Relaxed structures from a DFT study of these cases:
- an O vacancy near the interface of amorphous HfO2 on amorphous InGa3Zn2O8
- an O vacancy with added F near the interface of amorphous HfO2 on amorphous InGa3Zn2O8

They can include metastable forms and reference structures, such as a clean host or a free molecule. Learned potentials proposed many of the starting structures, and made any amorphous part.

A periodic cell (FGa30Hf40In10O159Zn20, charge +1), relaxed in r2SCAN:
260
Lattice="11 0 0 0 11 0 0 0 25.96" pbc="T T T"
O 6.31 8.381 0.006
Ga 0.877 4.84 0.205
O 0.63 1.317 0.365
Ga 1.823 9.343 0.554
O 4.523 5.733 0.728
O 4.287 10.98 0.656
O 0.566 8.022 0.811
O 3.463 8.452 0.91
Zn 4.77 1.88 0.99
O 10.283 5.824 0.95
In 9.729 2.436 1.089
O 7.701 9.95 1.335
Zn 7.285 0.846 1.729
O 1.841 5.497 1.692
O 7.184 5.862 1.716
Zn 7.087 7.964 1.794
In 9.789 9.809 1.838
O 1.036 10.353 1.931
Ga 1.4 1.287 2.119
O 6.223 2.612 2.142
Zn 5.719 4.566 2.087
Ga 4.506 9.768 2.094
O 3.156 2.016 2.172
Ga 0.513 6.766 2.279
O 9.046 7.771 2.338
O 0.585 3.026 2.373
O 9.338 0.859 2.468
Ga 8.897 5.602 2.539
In 3.471 6.759 2.465
O 8.893 3.717 2.554
Zn 2.636 3.828 2.699
O 5.234 8.071 2.857
O 5.771 0.052 2.983
O 1.711 7.854 3.162
O 4.245 4.888 3.372
O 3.346 10.162 3.475
Zn 7.553 2.863 3.632
O 10.592 5.788 3.565
Zn 4.053 1.007 3.703
Ga 1.506 9.665 3.728
Ga 0.165 4.058 3.883
O 10.302 9.64 3.991
O 1.174 0.758 4.054
O 8.175 6.038 4.302
In 10.084 0.798 4.497
In 9.056 7.944 4.493
Ga 6.745 10.65 4.473
O 1.899 4.245 4.565
Ga 5.453 7.875 4.708
O 7.101 8.884 4.691
O 8.02 0.974 4.935
O 3.469 6.881 4.864
O 10.226 2.962 5.027
O 6.609 3.545 5.115
Ga 3.467 5.032 5.157
O 3.689 1.981 5.259
Ga 7.209 5.181 5.567
O 1.616 9.328 5.587
O 5.892 6.433 5.721
O 5.868 0.25 5.975
In 1.899 1.275 6.002
Ga 2.743 8.017 6.094
Zn 5.068 2.889 6.182
O 4.558 8.692 6.321
O 10.811 0.339 6.541
O 9.717 7.908 6.463
Zn 0.001 9.328 6.653
Ga 7.465 1.12 6.764
Ga 10.414 3.398 6.798
O 4.079 4.525 6.835
Ga 4.72 10.383 7.088
O 1.038 2.67 7.305
O 7.911 5.18 7.302
O 10.504 5.15 7.274
O 3.02 0.039 7.381
Zn 5.623 7.24 7.406
O 6.312 2.314 7.593
O 9.078 2.313 7.591
Ga 9.098 6.61 7.613
O 2.005 7.432 7.674
O 8.31 10.764 7.794
Ga 9.943 0.616 8.208
Zn 0.905 5.883 8.239
O 7.379 7.642 8.232
O 0.356 9.858 8.644
O 5.762 10.379 8.592
In 7.67 3.598 8.722
Ga 4.194 4.672 8.76
Ga 7.424 9.419 8.839
O 4.521 6.665 8.883
Ga 2.172 10.366 8.879
Zn 1.734 2.681 9.015
O 3.746 2.876 9.123
Zn 5.494 1.479 9.163
O 10.163 6.903 9.206
Ga 2.815 7.403 9.403
O 3.428 9.185 9.534
O 5.976 4.619 9.586
O 2.337 5.478 9.563
O 1.948 0.798 9.97
O 9.933 1.018 10.05
Ga 10.685 8.707 9.984
O 7.16 2.043 10.135
In 6.335 6.633 10.145
O 8.911 9.355 10.128
O 8.799 4.16 10.52
O 6.39 8.818 10.483
O 1.306 7.858 10.557
Ga 9.528 5.867 10.677
Ga 4.826 9.865 10.652
O 4.832 0.681 10.756
O 1.109 3.176 10.757
Ga 8.318 0.897 10.974
In 3.357 2.051 11.132
Zn 0.516 0.49 11.172
O 8.139 6.874 11.2
Ga 1.824 4.87 11.373
Zn 7.231 3.413 11.688
O 3.5 4.076 11.672
O 10.962 5.356 11.67
Ga 7.918 8.786 11.677
O 0.076 9.635 11.815
O 5.207 6.598 11.896
In 10.318 3.108 12.037
O 7.639 10.674 12.18
Ga 1.117 8.075 12.45
O 4.414 9.323 12.357
O 8.434 2.024 12.507
Ga 4.784 4.992 12.521
O 2.067 6.382 12.777
O 2.983 1.1 12.925
O 0.139 1.296 12.921
O 6.007 3.747 13.102
Zn 5.65 8.047 13.153
O 1.238 3.79 13.346
O 10.562 7.458 13.384
O 7.548 8.293 13.397
Zn 10.425 10.416 13.446
Zn 3.393 10.281 13.569
O 9.604 4.227 13.728
Hf 0.168 5.546 13.831
Hf 7.473 0.72 14.022
O 2.067 8.682 14.03
Hf 1.78 2.089 14.127
O 4.241 5.339 14.316
Zn 8.96 7.588 14.506
Hf 3.099 6.984 14.651
O 8.888 10.637 14.689
F 5.675 1.885 14.91
O 4.88 7.953 14.936
O 0.292 10.54 15.144
Hf 5.243 3.898 15.192
O 6.126 10.549 15.232
O 8.482 2.1 15.29
O 1.587 5.748 15.299
O 3.016 10.841 15.396
O 3.197 2.911 15.459
O 7.009 4.922 15.58
O 9.966 5.921 15.574
Hf 8.859 4.143 15.668
O 0.679 1.937 15.82
Hf 9.962 0.844 16.088
O 8.006 7.868 16.154
Hf 1.506 9.422 16.183
Hf 6.194 8.723 16.334
Hf 4.643 0.475 16.404
O 2.681 7.687 16.577
O 10.934 8.069 16.777
O 10.944 4.032 16.946
Hf 0.57 6.128 17.017
Hf 1.877 2.987 17.178
O 5.26 3.986 17.174
O 4.728 9.771 17.47
O 9.963 10.394 17.532
O 8.409 4.292 17.646
O 5.475 7.212 17.573
O 6.047 1.189 17.694
O 3.507 1.756 17.845
Hf 6.787 5.576 17.842
Hf 9.075 8.493 17.815
O 9.564 1.845 17.858
O 2.105 10.127 17.897
O 2.126 4.85 17.974
O 7.331 9.606 17.991
Hf 3.635 8.057 18.422
O 1.065 1.79 18.64
O 8.18 6.818 18.701
Hf 10.054 3.65 18.832
Hf 5.282 2.795 18.861
O 10.723 5.755 18.867
O 1.667 7.558 19.042
Hf 10.169 0.47 19.245
Hf 6.572 0.024 19.354
Hf 2.688 0.482 19.365
O 6.095 4.722 19.481
O 3.83 6.4 19.62
O 10.095 8.398 19.586
O 6.979 2.097 19.851
Hf 1.773 5.642 19.903
O 4.677 0.935 19.996
O 3.47 9.43 20.006
O 8.833 4.501 20.195
O 0.819 10.74 20.194
O 8.473 10.812 20.154
O 0.723 3.928 20.294
O 4.164 3.423 20.442
Hf 9.436 6.454 20.441
O 9.875 2.104 20.462
Hf 0.884 8.74 20.567
O 6.225 9.797 20.996
O 2.37 1.603 21.149
Hf 4.731 5.312 21.186
Hf 7.652 3.285 21.331
O 0.385 6.751 21.283
O 8.082 7.674 21.342
Hf 0.571 2.344 21.53
O 2.661 5.59 21.726
Hf 4.414 9.048 21.853
Hf 8.171 9.613 21.859
Hf 4.212 2.015 22.041
O 6.622 4.894 22.009
O 5.313 7.181 21.986
O 10.315 9.452 21.975
O 2.317 8.423 22.085
O 9.11 5.636 22.427
O 6.229 2.144 22.514
O 4.224 10.96 22.516
O 4.235 3.98 22.91
Hf 7.25 6.657 22.95
O 8.707 2.809 22.983
O 0.477 3.5 23.134
Hf 1.655 6.754 23.079
O 0.445 0.945 23.224
O 7.256 8.687 23.52
O 8.718 10.754 23.521
Hf 10.719 10.16 23.789
Hf 9.644 4.399 23.918
O 3.178 1.709 24.027
O 0.366 8.196 23.973
O 4.294 8.912 24.006
Hf 7.105 2.187 24.421
O 3.125 6.358 24.395
O 0.333 5.784 24.513
O 5.816 5.963 24.47
Hf 3.931 10.847 24.556
O 6.075 0.291 24.676
Hf 1.272 2.187 24.664
O 8.533 6.489 24.703
Hf 4.151 4.48 24.807
O 1.915 10.275 24.943
O 8.037 3.896 25.118
Hf 7.518 9.965 25.171
O 5.423 2.99 25.404
Hf 10.217 7.348 25.4
Hf 4.653 7.456 25.364
O 10.686 3.489 25.534
O 2.341 3.821 25.482
O 9.631 9.399 25.531
Zn 7.212 5.475 25.821
O 8.204 1.241 25.889

A periodic cell (FGa30Hf40In10O159Zn20, charge +1), relaxed in r2SCAN:
260
Lattice="11 0 0 0 11 0 0 0 25.96" pbc="T T T"
O 6.337 8.367 -0.001
Ga 0.897 4.835 0.203
O 0.653 1.315 0.351
Ga 1.832 9.34 0.55
O 4.536 5.731 0.729
O 4.29 10.978 0.652
O 0.592 8.004 0.802
O 10.293 5.816 0.946
O 3.475 8.451 0.904
Zn 4.773 1.876 0.995
In 9.741 2.439 1.086
O 7.701 9.95 1.335
Zn 7.289 0.845 1.735
O 1.849 5.487 1.696
O 7.187 5.859 1.717
Zn 7.087 7.961 1.801
In 9.787 9.809 1.84
O 1.032 10.346 1.925
Ga 1.4 1.28 2.118
O 6.225 2.61 2.141
Zn 5.72 4.565 2.092
Ga 4.503 9.768 2.096
O 3.155 2.011 2.175
Ga 0.516 6.756 2.278
O 9.05 7.767 2.333
O 0.585 3.019 2.367
O 9.339 0.86 2.466
Ga 8.897 5.596 2.54
In 3.473 6.759 2.461
O 8.889 3.711 2.551
Zn 2.645 3.821 2.711
O 5.229 8.07 2.863
O 5.762 0.048 2.984
O 1.708 7.85 3.16
O 4.244 4.897 3.382
O 3.335 10.157 3.473
Zn 7.553 2.852 3.638
O 10.588 5.78 3.561
Zn 4.044 0.998 3.711
Ga 1.496 9.659 3.731
Ga 0.161 4.049 3.878
O 10.289 9.636 3.988
O 1.156 0.746 4.053
O 8.166 6.037 4.297
In 10.06 0.79 4.502
In 9.044 7.942 4.492
Ga 6.724 10.639 4.479
O 1.892 4.254 4.562
Ga 5.429 7.877 4.722
O 7.085 8.875 4.693
O 7.985 0.977 4.929
O 3.456 6.897 4.875
O 10.219 2.954 5.018
O 6.59 3.544 5.107
Ga 3.453 5.049 5.165
O 3.661 1.98 5.255
Ga 7.189 5.182 5.552
O 1.599 9.324 5.591
O 5.865 6.425 5.721
O 5.83 0.225 5.98
In 1.877 1.262 6.002
Ga 2.732 8.025 6.116
Zn 5.033 2.904 6.169
O 4.546 8.689 6.356
O 10.776 0.321 6.539
O 9.698 7.897 6.462
Zn 10.984 9.31 6.667
Ga 7.396 1.124 6.761
Ga 10.391 3.394 6.791
O 4.044 4.529 6.849
Ga 4.7 10.382 7.131
O 1.01 2.658 7.298
O 10.466 5.142 7.28
O 7.871 5.193 7.293
O 2.991 0.034 7.389
Zn 5.604 7.208 7.422
O 9.024 2.313 7.544
O 6.241 2.315 7.589
Ga 9.05 6.623 7.623
O 1.983 7.431 7.689
O 8.242 10.746 7.758
Ga 9.862 0.614 8.165
Zn 0.871 5.884 8.231
O 7.343 7.65 8.235
O 0.332 9.816 8.648
In 7.629 3.598 8.677
O 5.71 10.428 8.66
Ga 4.152 4.664 8.778
O 4.488 6.652 8.901
Ga 7.373 9.423 8.851
Ga 2.135 10.345 8.877
Zn 1.712 2.655 9.01
Zn 5.361 1.571 9.227
O 3.702 2.884 9.19
O 10.129 6.898 9.208
Ga 2.783 7.404 9.429
O 5.95 4.609 9.612
O 2.305 5.477 9.564
O 3.4 9.186 9.55
O 1.887 0.779 9.958
O 9.842 0.998 9.984
Ga 10.647 8.681 9.992
O 7.104 2.049 10.079
O 8.868 9.324 10.116
In 6.254 6.623 10.206
O 8.78 4.164 10.475
O 6.32 8.799 10.496
O 1.278 7.85 10.59
O 1.051 3.166 10.736
Ga 9.485 5.876 10.683
Ga 4.787 9.913 10.666
O 4.729 0.738 10.849
Ga 8.258 0.93 10.962
Zn 0.408 0.43 11.083
O 8.082 6.862 11.214
In 3.165 2.018 11.272
Ga 1.756 4.848 11.333
Zn 7.146 3.46 11.562
O 10.942 5.387 11.657
Ga 7.87 8.787 11.667
O 3.397 4.047 11.754
O 5.09 6.581 11.945
O 10.995 9.591 11.852
In 10.193 3.166 12.036
O 7.562 10.669 12.111
O 4.366 9.379 12.382
O 8.266 2.059 12.494
Ga 1.048 8.056 12.488
Ga 4.655 4.981 12.609
O 10.843 1.251 12.715
O 2.047 6.362 12.824
O 2.605 1.045 13.013
O 6.022 3.801 13.03
Zn 5.576 8.073 13.146
O 1.029 3.681 13.345
O 10.498 7.419 13.425
O 7.479 8.304 13.392
Zn 10.319 10.466 13.443
Zn 3.267 10.295 13.569
O 9.437 4.404 13.669
Hf 0.177 5.522 13.847
Hf 7.274 0.721 13.946
O 1.96 8.672 14.077
Hf 1.255 1.912 14.232
O 4.304 5.258 14.467
Zn 8.847 7.449 14.459
O 8.767 10.672 14.614
Hf 3.091 6.966 14.683
F 5.192 1.936 14.873
O 4.865 7.95 14.954
Hf 5.707 3.985 15.112
O 6.041 10.596 15.229
O 0.363 10.995 15.155
O 7.905 2.113 15.315
O 10.485 2.405 15.292
O 1.63 5.704 15.318
O 3.063 10.644 15.473
O 7.243 5.075 15.569
O 2.436 2.584 15.679
Hf 9.126 3.986 15.677
O 10.102 5.809 15.659
Hf 9.584 0.866 16.088
O 8.003 7.853 16.143
Hf 1.413 9.529 16.196
Hf 6.188 8.746 16.33
Hf 4.584 0.512 16.433
O 2.606 7.723 16.58
O 10.927 8.08 16.717
Hf 0.684 6.189 17.047
O 5.368 3.908 17.069
O 0.114 3.976 17.109
Hf 1.947 3.099 17.469
O 4.782 9.784 17.542
O 10.098 10.382 17.471
O 8.485 4.294 17.615
O 5.493 7.226 17.553
O 6.07 1.168 17.692
Hf 6.881 5.614 17.776
Hf 9.113 8.493 17.784
O 3.567 1.781 17.948
O 9.432 1.829 17.885
O 7.419 9.665 17.923
O 2.147 10.083 17.917
O 2.293 5.02 18.015
Hf 3.634 8.101 18.398
O 1.022 1.641 18.565
O 8.225 6.837 18.689
Hf 5.363 2.813 18.833
Hf 10.037 3.636 18.854
O 10.759 5.766 18.878
O 1.665 7.584 19.044
Hf 10.235 0.449 19.202
Hf 6.614 0.03 19.343
Hf 2.751 0.426 19.407
O 6.107 4.77 19.396
O 10.121 8.425 19.572
O 3.86 6.504 19.684
O 7.032 2.113 19.846
Hf 1.8 5.684 19.935
O 4.745 0.931 20.033
O 3.473 9.452 20.028
O 8.519 10.813 20.145
O 0.85 3.86 20.166
O 8.852 4.517 20.208
O 0.856 10.742 20.238
O 9.929 2.1 20.45
O 4.23 3.434 20.419
Hf 9.465 6.468 20.435
Hf 0.902 8.751 20.589
O 6.257 9.779 20.977
O 2.418 1.611 21.117
Hf 4.769 5.327 21.155
O 0.405 6.749 21.296
O 8.109 7.676 21.337
Hf 7.689 3.276 21.353
Hf 0.615 2.337 21.518
O 2.688 5.577 21.744
Hf 8.201 9.618 21.85
Hf 4.449 9.036 21.857
Hf 4.265 2.011 22.018
O 6.653 4.895 21.973
O 5.354 7.176 22.012
O 10.339 9.441 21.985
O 2.347 8.411 22.092
O 9.137 5.637 22.426
O 6.273 2.138 22.515
O 4.254 10.952 22.512
O 4.276 3.971 22.895
Hf 7.274 6.659 22.947
O 8.742 2.804 22.996
O 0.501 3.51 23.101
Hf 1.681 6.75 23.093
O 0.477 0.945 23.204
O 7.288 8.685 23.515
O 8.744 10.755 23.521
Hf 10.744 10.162 23.795
Hf 9.664 4.407 23.923
O 3.199 1.705 24.012
O 0.385 8.195 23.977
O 4.317 8.908 24.008
Hf 7.128 2.181 24.433
O 3.15 6.353 24.399
O 0.353 5.781 24.514
O 5.838 5.95 24.468
Hf 3.947 10.845 24.551
O 6.093 0.286 24.678
Hf 1.295 2.188 24.653
O 8.554 6.475 24.701
Hf 4.178 4.471 24.788
O 1.926 10.271 24.936
O 8.058 3.892 25.124
Hf 7.536 9.96 25.169
O 5.44 2.981 25.403
Hf 10.233 7.346 25.402
Hf 4.675 7.447 25.367
O 10.709 3.483 25.523
O 2.361 3.821 25.467
O 9.649 9.398 25.536
Zn 7.228 5.47 25.824
O 8.224 1.235 25.892

A periodic cell (FGa30Hf40In10O159Zn20, charge +1), relaxed in r2SCAN:
260
Lattice="11 0 0 0 11 0 0 0 25.96" pbc="T T T"
Ga 0.869 4.812 0.214
O 0.642 1.304 0.349
Ga 1.828 9.313 0.541
O 4.529 5.698 0.705
O 4.287 10.969 0.655
O 0.612 7.955 0.765
O 3.482 8.429 0.891
Zn 4.767 1.868 0.996
O 10.265 5.793 0.955
In 9.726 2.426 1.08
O 7.665 9.943 1.323
Zn 7.268 0.839 1.714
O 1.839 5.479 1.694
O 7.187 5.847 1.698
Zn 7.086 7.947 1.797
In 9.765 9.82 1.826
O 1.019 10.326 1.909
Ga 1.395 1.273 2.107
O 6.219 2.604 2.136
Zn 5.723 4.559 2.097
Ga 4.503 9.757 2.091
O 3.151 2.007 2.172
Ga 0.505 6.752 2.27
O 9.063 7.778 2.304
O 0.582 3.02 2.355
In 3.462 6.761 2.445
O 9.323 0.854 2.462
Ga 8.896 5.577 2.524
O 8.884 3.695 2.554
Zn 2.648 3.819 2.707
O 5.23 8.063 2.853
O 5.751 0.048 2.986
O 1.696 7.846 3.151
O 4.241 4.915 3.373
O 3.326 10.143 3.461
Zn 7.549 2.829 3.637
O 10.581 5.778 3.56
Zn 4.028 0.983 3.708
Ga 1.482 9.654 3.719
Ga 0.17 4.051 3.868
O 1.156 0.744 4.037
O 10.29 9.641 3.976
O 8.152 6.061 4.261
In 10.063 0.795 4.494
In 9.056 7.948 4.473
Ga 6.73 10.647 4.472
O 1.899 4.264 4.556
Ga 5.432 7.889 4.712
O 7.093 8.883 4.678
O 7.986 0.996 4.918
O 3.456 6.922 4.875
O 10.246 2.956 5.018
O 6.573 3.572 5.075
Ga 3.451 5.075 5.157
O 3.654 1.96 5.258
Ga 7.189 5.202 5.522
O 1.607 9.345 5.585
O 5.867 6.442 5.717
O 5.845 0.233 5.977
In 1.873 1.237 6.007
Zn 5.025 2.917 6.14
Ga 2.75 8.057 6.122
O 9.717 7.91 6.445
O 4.564 8.71 6.355
O 10.785 0.321 6.528
Zn 0.006 9.315 6.686
Ga 7.402 1.135 6.757
Ga 10.427 3.411 6.787
O 4.045 4.543 6.837
Ga 4.719 10.401 7.137
O 1.019 2.636 7.319
O 7.896 5.225 7.251
O 10.495 5.159 7.281
O 3.007 0.035 7.407
Zn 5.633 7.236 7.416
O 9.041 2.332 7.516
O 6.246 2.348 7.554
Ga 9.071 6.647 7.614
O 2.01 7.484 7.708
O 8.261 10.767 7.754
Ga 9.881 0.647 8.152
Zn 0.891 5.934 8.222
O 7.364 7.676 8.24
In 7.654 3.629 8.618
O 0.373 9.835 8.658
O 5.73 10.463 8.662
Ga 4.175 4.693 8.761
O 4.508 6.677 8.891
Ga 7.395 9.453 8.859
Ga 2.171 10.366 8.913
Zn 1.736 2.665 9.03
Zn 5.368 1.613 9.206
O 3.719 2.925 9.202
O 10.157 6.933 9.198
Ga 2.812 7.44 9.452
O 5.987 4.644 9.593
O 2.321 5.516 9.557
O 3.437 9.219 9.615
O 1.924 0.806 9.989
O 9.883 1.018 9.968
O 7.147 2.053 9.998
Ga 10.68 8.71 10.006
O 8.9 9.348 10.119
In 6.267 6.669 10.207
O 8.823 4.201 10.402
O 6.361 8.85 10.502
O 1.305 7.89 10.619
Ga 9.504 5.909 10.665
Ga 4.834 9.971 10.707
O 1.05 3.195 10.751
O 4.769 0.805 10.853
Ga 8.291 0.962 10.931
Zn 0.435 0.439 11.097
O 8.098 6.884 11.214
In 3.193 2.046 11.318
Ga 1.759 4.89 11.302
Zn 7.14 3.507 11.428
O 10.963 5.432 11.654
Ga 7.911 8.81 11.675
O 3.38 4.087 11.768
O 5.043 6.724 11.91
O 10.995 9.618 11.88
In 10.18 3.204 12.008
O 7.617 10.71 12.115
O 8.252 2.128 12.419
Ga 1.081 8.104 12.532
O 4.518 9.533 12.463
Ga 4.614 5.113 12.567
O 10.789 1.26 12.701
O 2.071 6.393 12.838
O 6.05 3.99 12.851
O 2.541 1.009 13.01
Zn 5.639 8.134 13.199
O 1.006 3.678 13.402
O 7.56 8.34 13.414
Zn 10.208 10.491 13.427
O 10.532 7.472 13.471
O 9.447 4.466 13.621
Zn 3.341 10.321 13.676
Hf 0.209 5.567 13.839
Hf 7.173 0.82 13.881
O 2.051 8.701 14.101
Hf 1.183 1.884 14.196
F 5.118 1.858 14.222
O 4.375 5.305 14.428
Zn 8.845 7.412 14.527
Hf 3.179 6.973 14.715
O 8.695 10.834 14.666
Hf 5.864 3.899 14.905
O 7.549 2.494 15.043
O 4.9 8.067 14.991
O 0.396 10.947 15.139
O 10.337 2.315 15.253
O 1.669 5.716 15.314
O 6.003 10.775 15.273
Hf 9.1 3.961 15.593
O 7.191 5.145 15.589
O 10.096 5.82 15.63
O 3.196 10.651 15.609
O 2.461 2.316 15.693
Hf 9.694 0.706 16.172
Hf 4.515 1.077 16.195
O 7.922 7.784 16.23
Hf 1.515 9.529 16.234
Hf 6.163 8.942 16.427
O 4.981 3.167 16.529
O 2.673 7.72 16.611
O 10.967 8.056 16.674
O 0.137 3.941 17.027
Hf 0.699 6.155 17.025
Hf 1.934 3.047 17.448
O 8.588 4.35 17.52
O 5.492 7.254 17.508
O 10.372 10.351 17.519
O 5.959 1.101 17.63
Hf 7.066 5.863 17.572
Hf 9.224 8.513 17.758
O 7.648 9.849 17.752
O 9.352 1.744 17.877
O 3.486 1.759 18.034
O 2.293 4.961 18.023
O 5.024 9.688 17.999
O 2.22 10.023 17.977
Hf 3.701 8.078 18.441
O 0.928 1.692 18.562
Hf 5.36 2.803 18.699
O 6.063 4.671 18.726
O 8.313 6.926 18.711
Hf 10.033 3.602 18.79
O 10.768 5.746 18.847
O 1.681 7.548 19.046
Hf 10.155 0.407 19.281
Hf 6.479 10.93 19.256
Hf 2.747 0.399 19.432
O 10.174 8.475 19.557
O 3.869 6.461 19.73
O 6.977 2.084 19.771
Hf 1.778 5.663 19.921
O 4.709 0.887 20.06
O 8.82 4.502 20.125
O 3.317 9.412 20.144
O 8.424 10.772 20.136
O 0.777 3.871 20.185
O 0.832 10.79 20.273
O 4.396 3.462 20.4
Hf 9.49 6.441 20.428
O 9.862 2.092 20.458
Hf 0.979 8.763 20.576
O 6.201 9.708 20.963
O 2.422 1.687 21.1
Hf 7.698 3.208 21.281
Hf 4.656 5.322 21.274
O 0.402 6.766 21.278
O 8.117 7.648 21.317
Hf 0.589 2.326 21.506
O 6.637 4.89 21.774
O 2.613 5.522 21.766
Hf 8.164 9.59 21.83
Hf 4.42 9.027 21.894
Hf 4.283 1.993 21.98
O 10.315 9.454 21.961
O 5.322 7.155 22.058
O 2.316 8.387 22.176
O 9.123 5.584 22.381
O 6.28 2.128 22.492
O 4.235 10.952 22.522
O 4.252 3.952 22.907
Hf 7.262 6.618 22.901
O 8.723 2.786 22.976
O 0.485 3.491 23.096
Hf 1.626 6.728 23.113
O 0.458 0.926 23.196
O 7.277 8.634 23.502
O 8.704 10.729 23.511
Hf 10.705 10.145 23.772
Hf 9.64 4.385 23.912
O 3.182 1.701 24.024
O 0.31 8.167 23.965
O 4.317 8.911 24.027
Hf 7.129 2.154 24.412
O 5.832 5.902 24.432
O 3.137 6.332 24.383
O 0.322 5.763 24.532
Hf 1.276 2.171 24.642
Hf 3.925 10.851 24.561
O 6.083 0.265 24.669
O 8.548 6.42 24.657
Hf 4.155 4.436 24.817
O 1.918 10.247 24.931
O 8.036 3.866 25.111
Hf 7.509 9.924 25.155
Hf 4.673 7.418 25.34
O 5.431 2.952 25.393
Hf 10.19 7.332 25.413
O 10.685 3.465 25.514
O 2.335 3.805 25.479
O 9.62 9.382 25.541
Zn 7.21 5.451 25.805
O 8.22 1.222 25.885
O 6.347 8.311 25.944
